Relaxed crystal structures

SrTaSe3 (P63/mmc), relaxed in r2SCAN+rVV10:
{"group": "P6_3/mmc", "cell": {"a": 7.08, "c": 5.782}, "sites": [["Sr", "2c", "1/3", "2/3", 0.25], ["Ta", "2a", 0, 0, 0], ["Se", "6h", 0.8238, 0.6476, 0.25]]}

BaNbS3 (P63/mmc), relaxed in PBEsol:
{"group": "P6_3/mmc", "cell": {"a": 6.764, "c": 5.644}, "sites": [["Ba", "2c", "1/3", "2/3", 0.25], ["Nb", "2a", 0, 0, 0], ["S", "6h", 0.8264, 0.6528, 0.25]]}

BaTaS3 (P63/mmc), relaxed in PBEsol:
{"group": "P6_3/mmc", "cell": {"a": 6.774, "c": 5.643}, "sites": [["Ba", "2c", "1/3", "2/3", 0.25], ["Ta", "2a", 0, 0, 0], ["S", "6h", 0.8272, 0.6544, 0.25]]}

RaTaS3 (P63/mmc), relaxed in r2SCAN+rVV10:
{"group": "P6_3/mmc", "cell": {"a": 6.978, "c": 5.708}, "sites": [["Ra", "2c", "1/3", "2/3", 0.25], ["Ta", "2a", 0, 0, 0], ["S", "6h", 0.8319, 0.6638, 0.25]]}
